Relaxed structures from a DFT study of one Ru atom on free-standing graphene with a 21.8° tilt boundary of pentagons and heptagons

They can include metastable forms and reference structures, such as a clean host or a free molecule. Learned potentials proposed many of the starting structures, and made any amorphous part.

A slab (C96Ru, net moment 2 μB), relaxed in r2SCAN+rVV10:
97
Lattice="13.051 0 0 0 19.346 0 0 0 14" pbc="T T F"
C 9.403 0 6.119
C 10.26 1.113 6.126
C 10.26 18.233 6.135
C 1.508 0 6.189
C 2.891 0 6.156
C 7.994 0 6.181
C 5.089 0.727 6.169
C 11.637 0.723 6.155
C 3.744 1.108 6.161
C 0.955 1.39 6.218
C 7.467 1.379 6.207
C 6.074 1.714 6.21
C 12.633 1.732 6.221
C 3.258 2.383 6.217
C 9.772 2.398 6.214
C 1.853 2.53 6.244
C 8.365 2.524 6.233
C 9.772 16.948 6.231
C 3.258 16.963 6.235
C 6.074 17.632 6.223
C 12.633 17.614 6.233
C 0.955 17.956 6.228
C 7.467 17.966 6.217
C 3.744 18.238 6.17
C 5.089 18.619 6.175
C 11.637 18.623 6.161
C 5.604 3.09 6.256
C 12.142 3.089 6.265
C 4.213 3.416 6.267
C 10.734 3.415 6.268
C 1.388 3.872 6.301
C 7.906 3.87 6.292
C 0.002 4.165 6.316
C 6.521 4.165 6.306
C 3.739 4.742 6.332
C 10.265 4.741 6.333
C 2.322 4.943 6.346
C 8.843 4.939 6.341
C 0.002 15.181 6.338
C 6.521 15.181 6.328
C 1.388 15.475 6.324
C 7.906 15.476 6.314
C 4.213 15.93 6.288
C 10.734 15.931 6.29
C 5.604 16.256 6.276
C 12.142 16.257 6.285
C 1.853 16.817 6.261
C 8.365 16.822 6.25
C 6.059 5.517 6.364
C 12.586 5.519 6.372
C 4.675 5.811 6.379
C 11.202 5.81 6.383
C 1.847 6.266 6.41
C 8.37 6.266 6.406
C 0.452 6.592 6.42
C 6.976 6.592 6.414
C 4.215 7.158 6.437
C 10.741 7.156 6.439
C 0.452 12.754 6.44
C 6.976 12.754 6.434
C 1.847 13.08 6.432
C 8.37 13.081 6.427
C 4.675 13.535 6.401
C 11.202 13.536 6.406
C 6.059 13.83 6.387
C 12.586 13.828 6.395
C 2.322 14.403 6.37
C 8.843 14.407 6.365
C 3.739 14.604 6.357
C 10.265 14.605 6.357
C 2.801 7.298 6.46
C 9.327 7.298 6.458
C 6.502 7.964 6.461
C 13.027 7.965 6.468
C 5.107 8.291 6.464
C 11.633 8.289 6.468
C 2.314 8.569 6.519
C 8.84 8.568 6.515
C 0.963 8.953 6.513
C 7.489 8.953 6.507
C 3.165 9.673 6.53
C 4.553 9.673 6.496
C 9.692 9.673 6.529
C 11.078 9.673 6.499
C 0.963 10.392 6.519
C 7.489 10.393 6.513
C 2.314 10.777 6.528
C 8.84 10.778 6.524
C 5.107 11.055 6.474
C 11.633 11.057 6.478
C 6.502 11.382 6.474
C 13.027 11.381 6.48
C 2.801 12.048 6.477
C 9.327 12.049 6.475
C 4.215 12.189 6.454
C 10.741 12.19 6.457
Ru 10.678 0.007 7.881

A slab (C96Ru), relaxed in r2SCAN+rVV10:
97
Lattice="13.051 0 0 0 19.346 0 0 0 14" pbc="T T F"
C 2.894 0.013 6.137
C 1.837 16.808 6.147
C 3.259 16.96 6.141
C 3.749 18.246 6.114
C 5.104 18.635 6.138
C 1.482 0.02 6.16
C 8.025 0.003 6.173
C 9.41 0.003 6.16
C 5.099 0.724 6.158
C 11.618 0.721 6.168
C 3.75 1.118 6.167
C 10.266 1.107 6.169
C 0.94 1.41 6.194
C 7.474 1.39 6.195
C 6.085 1.719 6.196
C 12.6 1.72 6.195
C 3.258 2.385 6.206
C 9.781 2.379 6.203
C 1.84 2.53 6.218
C 8.367 2.522 6.214
C 5.608 3.089 6.229
C 12.127 3.091 6.226
C 4.213 3.417 6.235
C 10.735 3.416 6.231
C 7.908 3.87 6.245
C 0.448 12.751 6.239
C 6.975 12.754 6.247
C 1.842 13.076 6.231
C 8.368 13.082 6.243
C 4.675 13.535 6.221
C 11.196 13.535 6.229
C 6.058 13.83 6.221
C 12.58 13.827 6.217
C 2.315 14.399 6.197
C 8.84 14.406 6.215
C 3.74 14.604 6.195
C 10.26 14.607 6.211
C 6.523 15.184 6.199
C 13.043 15.177 6.191
C 1.373 15.459 6.178
C 7.905 15.478 6.198
C 4.219 15.926 6.174
C 10.73 15.932 6.19
C 5.608 16.261 6.176
C 12.121 16.258 6.186
C 8.363 16.827 6.182
C 9.775 16.971 6.176
C 6.082 17.636 6.162
C 12.578 17.627 6.178
C 0.929 17.966 6.169
C 7.473 17.962 6.175
C 10.256 18.242 6.158
C 11.611 18.627 6.163
C 1.381 3.875 6.25
C 6.525 4.164 6.253
C 13.046 4.165 6.253
C 3.74 4.742 6.267
C 10.264 4.74 6.262
C 2.317 4.943 6.272
C 8.842 4.941 6.267
C 6.059 5.517 6.278
C 12.583 5.518 6.277
C 4.676 5.81 6.284
C 11.199 5.81 6.281
C 1.844 6.266 6.296
C 8.37 6.265 6.292
C 0.449 6.593 6.295
C 6.976 6.593 6.294
C 4.216 7.157 6.301
C 10.74 7.158 6.298
C 2.801 7.3 6.311
C 9.326 7.299 6.307
C 6.502 7.964 6.303
C 13.026 7.964 6.304
C 5.108 8.29 6.301
C 11.632 8.29 6.3
C 2.316 8.569 6.324
C 8.841 8.57 6.322
C 0.961 8.955 6.315
C 7.487 8.956 6.314
C 3.167 9.672 6.315
C 4.554 9.672 6.3
C 9.691 9.673 6.316
C 11.078 9.673 6.3
C 0.961 10.39 6.298
C 7.487 10.391 6.301
C 2.315 10.775 6.297
C 8.839 10.777 6.302
C 5.108 11.056 6.274
C 11.632 11.055 6.276
C 6.5 11.382 6.274
C 13.025 11.38 6.27
C 2.801 12.043 6.26
C 9.325 12.046 6.268
C 4.215 12.188 6.252
C 10.738 12.189 6.258
Ru 2.189 18.162 7.886

A slab (C96Ru), relaxed in r2SCAN+rVV10:
97
Lattice="13.051 0 0 0 19.346 0 0 0 14" pbc="T T F"
C 1.512 0 6.209
C 2.909 0 6.244
C 9.402 0 6.191
C 11.607 0.722 6.157
C 10.244 1.108 6.192
C 0.954 1.391 6.239
C 12.604 1.72 6.226
C 12.604 17.625 6.219
C 0.954 17.955 6.233
C 10.244 18.238 6.186
C 11.607 18.624 6.153
C 8.014 0 6.262
C 5.098 0.719 6.284
C 3.746 1.104 6.268
C 7.47 1.385 6.302
C 6.078 1.714 6.316
C 3.258 2.381 6.306
C 9.773 2.376 6.276
C 1.855 2.536 6.308
C 8.361 2.521 6.317
C 5.607 3.086 6.35
C 12.126 3.097 6.313
C 10.736 3.414 6.328
C 13.048 15.18 6.349
C 1.387 15.474 6.343
C 4.213 15.931 6.338
C 10.736 15.931 6.315
C 12.126 16.248 6.301
C 5.607 16.259 6.338
C 1.855 16.809 6.298
C 8.361 16.825 6.307
C 3.258 16.965 6.296
C 9.773 16.969 6.266
C 6.078 17.632 6.309
C 7.47 17.96 6.296
C 3.746 18.241 6.262
C 5.098 18.626 6.28
C 4.213 3.415 6.351
C 1.387 3.871 6.356
C 7.906 3.868 6.371
C 6.523 4.161 6.385
C 13.048 4.165 6.363
C 3.74 4.739 6.395
C 10.264 4.738 6.39
C 2.321 4.943 6.398
C 8.842 4.94 6.403
C 6.059 5.516 6.425
C 12.585 5.516 6.412
C 4.677 5.81 6.432
C 11.202 5.808 6.424
C 1.846 6.266 6.445
C 0.453 6.593 6.449
C 0.453 12.752 6.437
C 6.977 12.754 6.445
C 1.846 13.079 6.431
C 8.372 13.082 6.437
C 4.677 13.536 6.418
C 11.202 13.538 6.411
C 6.059 13.829 6.411
C 12.585 13.83 6.398
C 2.321 14.402 6.383
C 8.842 14.406 6.389
C 3.74 14.607 6.381
C 10.264 14.607 6.376
C 6.523 15.184 6.372
C 7.906 15.477 6.358
C 8.372 6.263 6.45
C 6.977 6.592 6.457
C 4.218 7.155 6.468
C 10.743 7.156 6.465
C 2.803 7.299 6.481
C 9.329 7.299 6.482
C 6.503 7.963 6.485
C 13.03 7.963 6.48
C 5.112 8.288 6.484
C 11.636 8.289 6.48
C 2.318 8.569 6.518
C 8.844 8.569 6.519
C 0.965 8.955 6.51
C 7.49 8.957 6.512
C 3.171 9.673 6.523
C 4.556 9.673 6.5
C 9.696 9.673 6.521
C 11.083 9.673 6.497
C 0.965 10.39 6.506
C 7.49 10.389 6.509
C 2.318 10.776 6.513
C 8.844 10.777 6.513
C 5.112 11.057 6.478
C 11.636 11.056 6.474
C 6.503 11.383 6.478
C 13.03 11.383 6.472
C 2.803 12.046 6.471
C 9.329 12.047 6.472
C 4.218 12.19 6.458
C 10.743 12.189 6.455
Ru 13.016 19.341 7.846

A slab (C96Ru), relaxed in r2SCAN+rVV10:
97
Lattice="13.051 0 0 0 19.346 0 0 0 14" pbc="T T F"
Ru 13.017 19.34 6.156
C 8.844 8.564 7.55
C 3.17 9.668 7.547
C 9.695 9.668 7.546
C 6.523 4.157 7.647
C 3.739 4.734 7.642
C 10.264 4.733 7.647
C 2.32 4.938 7.641
C 8.841 4.935 7.636
C 6.059 5.511 7.619
C 12.585 5.511 7.632
C 4.676 5.805 7.615
C 11.201 5.803 7.622
C 1.846 6.262 7.607
C 8.371 6.258 7.601
C 0.453 6.589 7.604
C 6.977 6.587 7.596
C 4.217 7.151 7.588
C 10.743 7.152 7.59
C 2.803 7.295 7.58
C 9.329 7.294 7.578
C 6.503 7.958 7.575
C 13.03 7.958 7.58
C 5.111 8.284 7.575
C 11.636 8.284 7.579
C 2.318 8.564 7.552
C 0.965 8.95 7.557
C 7.489 8.952 7.554
C 4.556 9.668 7.562
C 11.083 9.668 7.565
C 0.965 10.385 7.558
C 7.489 10.384 7.554
C 2.318 10.771 7.552
C 8.844 10.771 7.55
C 5.111 11.052 7.575
C 11.636 11.051 7.579
C 6.503 11.378 7.575
C 13.03 11.378 7.58
C 2.803 12.041 7.58
C 9.329 12.041 7.578
C 4.217 12.185 7.589
C 10.743 12.184 7.591
C 0.452 12.747 7.605
C 6.977 12.749 7.597
C 1.846 13.074 7.608
C 8.371 13.077 7.602
C 4.676 13.531 7.616
C 11.201 13.532 7.623
C 6.059 13.824 7.62
C 12.585 13.824 7.633
C 2.32 14.398 7.642
C 8.841 14.401 7.637
C 3.739 14.601 7.643
C 10.264 14.602 7.649
C 6.523 15.179 7.648
C 5.098 0.714 7.715
C 3.746 1.099 7.729
C 7.469 1.38 7.709
C 6.077 1.709 7.694
C 3.258 2.376 7.705
C 9.773 2.371 7.738
C 1.854 2.531 7.707
C 8.361 2.516 7.701
C 5.606 3.081 7.672
C 12.126 3.092 7.709
C 4.213 3.41 7.673
C 10.735 3.409 7.696
C 1.386 3.867 7.673
C 7.905 3.864 7.659
C 13.048 4.16 7.669
C 13.048 15.175 7.67
C 1.386 15.469 7.674
C 7.905 15.472 7.66
C 4.213 15.926 7.674
C 10.735 15.926 7.697
C 12.126 16.243 7.71
C 5.606 16.254 7.673
C 1.854 16.804 7.708
C 8.361 16.82 7.702
C 3.258 16.96 7.706
C 9.773 16.964 7.738
C 6.077 17.627 7.695
C 7.469 17.955 7.709
C 3.746 18.237 7.73
C 5.098 18.622 7.715
C 2.909 19.341 7.748
C 8.013 19.341 7.741
C 11.607 0.717 7.844
C 10.244 1.102 7.81
C 0.953 1.386 7.769
C 12.604 1.715 7.785
C 12.604 17.62 7.785
C 0.953 17.949 7.77
C 10.244 18.233 7.81
C 11.607 18.619 7.844
C 1.511 19.341 7.79
C 9.402 19.341 7.806

A slab (C96Ru, net moment 2 μB), relaxed in r2SCAN+rVV10:
97
Lattice="13.051 0 0 0 19.346 0 0 0 14" pbc="T T F"
Ru 0.057 18.898 5.606
C 12.745 16.989 5.887
C 1.008 17.232 5.857
C 1.959 16.492 6.514
C 12.116 15.977 6.602
C 1.458 0.322 6.686
C 11.617 18.861 6.732
C 3.296 16.883 6.817
C 3.681 18.226 6.844
C 2.822 0.044 6.86
C 10.321 18.278 6.909
C 11.568 0.904 7.004
C 0.937 1.624 7.034
C 0.025 14.979 6.988
C 1.433 15.247 6.951
C 10.729 15.845 6.957
C 9.833 16.97 6.984
C 9.425 0.026 7.145
C 12.574 1.889 7.149
C 5.035 18.622 7.103
C 3.689 1.128 7.165
C 10.211 1.189 7.207
C 4.238 15.899 7.196
C 8.406 16.836 7.215
C 6.065 17.64 7.229
C 8.033 0.011 7.282
C 5.042 0.719 7.256
C 1.842 2.676 7.318
C 5.622 16.255 7.309
C 7.475 17.969 7.255
C 3.237 2.424 7.353
C 2.354 14.291 7.407
C 3.766 14.571 7.436
C 10.271 14.575 7.364
C 7.938 15.488 7.408
C 7.45 1.392 7.456
C 6.042 1.704 7.463
C 9.736 2.43 7.482
C 12.101 3.2 7.462
C 12.601 13.732 7.456
C 8.857 14.401 7.536
C 6.549 15.195 7.489
C 8.327 2.546 7.587
C 5.585 3.089 7.625
C 4.195 3.433 7.605
C 10.701 3.475 7.595
C 1.374 3.977 7.59
C 13.034 4.252 7.643
C 11.207 13.498 7.558
C 4.698 13.539 7.717
C 6.083 13.844 7.691
C 7.879 3.888 7.767
C 6.498 4.17 7.792
C 3.73 4.761 7.802
C 10.239 4.776 7.827
C 2.315 5.006 7.811
C 0.468 12.707 7.784
C 1.867 13.03 7.774
C 8.385 13.096 7.803
C 8.817 4.964 7.89
C 6.045 5.527 7.941
C 12.571 5.575 7.88
C 11.183 5.846 7.942
C 10.747 12.19 7.872
C 6.992 12.775 7.869
C 4.665 5.824 7.963
C 1.842 6.31 8.033
C 0.446 6.635 8.047
C 11.64 11.06 8.031
C 13.038 11.373 8.046
C 9.334 12.061 7.973
C 4.234 12.203 7.971
C 8.355 6.283 8.051
C 6.963 6.604 8.067
C 4.213 7.171 8.125
C 10.73 7.183 8.099
C 5.122 11.077 8.095
C 6.513 11.408 8.053
C 2.823 12.042 8.06
C 2.803 7.326 8.206
C 9.314 7.32 8.163
C 6.498 7.98 8.162
C 13.027 7.996 8.181
C 5.108 8.304 8.176
C 11.632 8.314 8.153
C 7.483 8.979 8.25
C 4.562 9.693 8.245
C 11.076 9.693 8.178
C 7.491 10.417 8.2
C 8.847 10.806 8.198
C 8.836 8.59 8.283
C 0.97 8.978 8.334
C 9.692 9.697 8.266
C 0.975 10.408 8.289
C 2.332 10.799 8.327
C 2.325 8.588 8.388
C 3.182 9.694 8.393

A slab (C96Ru), relaxed in r2SCAN+rVV10:
97
Lattice="13.051 0 0 0 19.346 0 0 0 14" pbc="T T F"
Ru 13.024 0 6.156
C 2.318 8.569 7.439
C 8.844 8.569 7.442
C 0.965 8.955 7.447
C 3.171 9.673 7.431
C 9.695 9.673 7.434
C 0.965 10.391 7.448
C 2.318 10.777 7.44
C 8.844 10.777 7.444
C 1.846 6.267 7.535
C 8.371 6.264 7.533
C 0.453 6.593 7.527
C 6.977 6.592 7.526
C 4.217 7.156 7.51
C 10.743 7.156 7.508
C 2.803 7.3 7.49
C 9.329 7.299 7.49
C 6.503 7.963 7.489
C 13.03 7.963 7.487
C 5.111 8.289 7.488
C 11.636 8.289 7.487
C 7.49 8.957 7.451
C 4.556 9.673 7.464
C 11.083 9.673 7.464
C 7.49 10.389 7.452
C 5.111 11.058 7.49
C 11.636 11.057 7.489
C 6.503 11.383 7.491
C 13.03 11.383 7.489
C 2.803 12.047 7.493
C 9.329 12.047 7.493
C 4.217 12.19 7.513
C 10.743 12.19 7.512
C 0.453 12.753 7.531
C 6.977 12.754 7.53
C 1.846 13.079 7.54
C 8.371 13.083 7.537
C 1.386 3.872 7.64
C 7.906 3.869 7.627
C 6.523 4.162 7.614
C 13.048 4.165 7.629
C 3.74 4.739 7.6
C 10.264 4.738 7.599
C 2.32 4.943 7.594
C 8.841 4.94 7.587
C 6.059 5.517 7.567
C 12.585 5.516 7.572
C 4.677 5.81 7.557
C 11.201 5.808 7.558
C 4.677 13.536 7.562
C 11.201 13.538 7.562
C 6.059 13.83 7.571
C 12.585 13.83 7.576
C 2.32 14.403 7.599
C 8.841 14.406 7.592
C 3.739 14.607 7.605
C 10.264 14.608 7.604
C 6.523 15.184 7.619
C 13.048 15.181 7.633
C 1.386 15.475 7.645
C 7.906 15.477 7.631
C 8.014 0 7.743
C 5.098 0.72 7.741
C 7.469 1.386 7.705
C 6.077 1.714 7.698
C 3.258 2.381 7.709
C 9.773 2.377 7.722
C 1.855 2.537 7.698
C 8.361 2.521 7.684
C 5.607 3.087 7.658
C 12.126 3.098 7.682
C 4.213 3.415 7.656
C 10.735 3.415 7.666
C 4.213 15.931 7.661
C 10.735 15.931 7.671
C 12.126 16.249 7.687
C 5.607 16.259 7.662
C 1.855 16.809 7.702
C 8.361 16.825 7.688
C 3.258 16.965 7.713
C 9.773 16.969 7.726
C 6.077 17.632 7.7
C 7.469 17.96 7.707
C 5.098 18.627 7.742
C 1.512 0 7.805
C 2.909 0 7.785
C 9.402 0 7.81
C 11.607 0.723 7.842
C 3.746 1.105 7.761
C 10.244 1.108 7.809
C 0.953 1.391 7.767
C 12.604 1.721 7.773
C 12.604 17.625 7.776
C 0.953 17.955 7.769
C 3.746 18.241 7.763
C 10.244 18.238 7.811
C 11.607 18.624 7.844

A slab (C96Ru), relaxed in r2SCAN+rVV10:
97
Lattice="13.051 0 0 0 19.346 0 0 0 14" pbc="T T F"
C 1.512 0 6.211
C 9.403 0 6.196
C 11.607 0.722 6.158
C 10.244 1.107 6.193
C 0.954 1.392 6.23
C 12.604 1.721 6.214
C 12.604 17.626 6.21
C 0.954 17.955 6.227
C 10.244 18.239 6.19
C 11.607 18.624 6.156
C 2.909 0 6.256
C 8.014 0 6.258
C 5.098 0.719 6.287
C 3.746 1.104 6.275
C 7.47 1.386 6.29
C 6.078 1.714 6.305
C 3.258 2.381 6.295
C 9.773 2.377 6.262
C 1.855 2.537 6.29
C 8.361 2.521 6.296
C 5.607 3.087 6.323
C 12.126 3.097 6.286
C 4.213 3.415 6.322
C 10.736 3.415 6.297
C 1.386 3.872 6.317
C 7.906 3.869 6.331
C 6.523 4.162 6.341
C 13.049 4.166 6.319
C 3.74 4.739 6.343
C 10.264 4.739 6.337
C 2.321 4.943 6.342
C 8.842 4.94 6.347
C 12.585 5.517 6.347
C 11.202 13.537 6.347
C 12.585 13.829 6.339
C 2.321 14.403 6.333
C 8.842 14.406 6.338
C 3.74 14.607 6.335
C 10.264 14.607 6.328
C 6.523 15.184 6.333
C 13.049 15.18 6.311
C 1.386 15.474 6.309
C 7.906 15.477 6.323
C 4.213 15.931 6.314
C 10.736 15.931 6.289
C 12.126 16.249 6.278
C 5.607 16.259 6.316
C 1.855 16.81 6.284
C 8.361 16.825 6.29
C 3.258 16.965 6.289
C 9.773 16.97 6.256
C 6.078 17.632 6.301
C 7.47 17.961 6.287
C 3.746 18.242 6.272
C 5.098 18.627 6.285
C 6.059 5.517 6.36
C 4.677 5.81 6.362
C 11.202 5.809 6.355
C 1.846 6.267 6.366
C 8.372 6.264 6.372
C 0.453 6.594 6.368
C 6.977 6.592 6.375
C 4.218 7.156 6.38
C 10.743 7.157 6.377
C 2.804 7.3 6.386
C 9.329 7.3 6.388
C 6.503 7.963 6.39
C 13.03 7.963 6.385
C 5.112 8.289 6.389
C 11.636 8.29 6.385
C 2.318 8.57 6.408
C 8.844 8.57 6.41
C 0.965 8.956 6.402
C 7.49 8.957 6.406
C 3.171 9.673 6.411
C 4.556 9.673 6.398
C 9.696 9.673 6.412
C 11.083 9.673 6.396
C 0.965 10.39 6.401
C 7.49 10.389 6.405
C 2.318 10.776 6.405
C 8.844 10.776 6.407
C 5.112 11.057 6.386
C 11.636 11.056 6.382
C 6.503 11.383 6.386
C 13.03 11.383 6.381
C 2.804 12.046 6.38
C 9.329 12.047 6.382
C 4.218 12.19 6.374
C 10.743 12.189 6.372
C 0.453 12.752 6.361
C 6.977 12.754 6.369
C 1.846 13.079 6.358
C 8.372 13.082 6.364
C 4.677 13.536 6.354
C 6.059 13.829 6.352
Ru 13.018 19.343 7.844
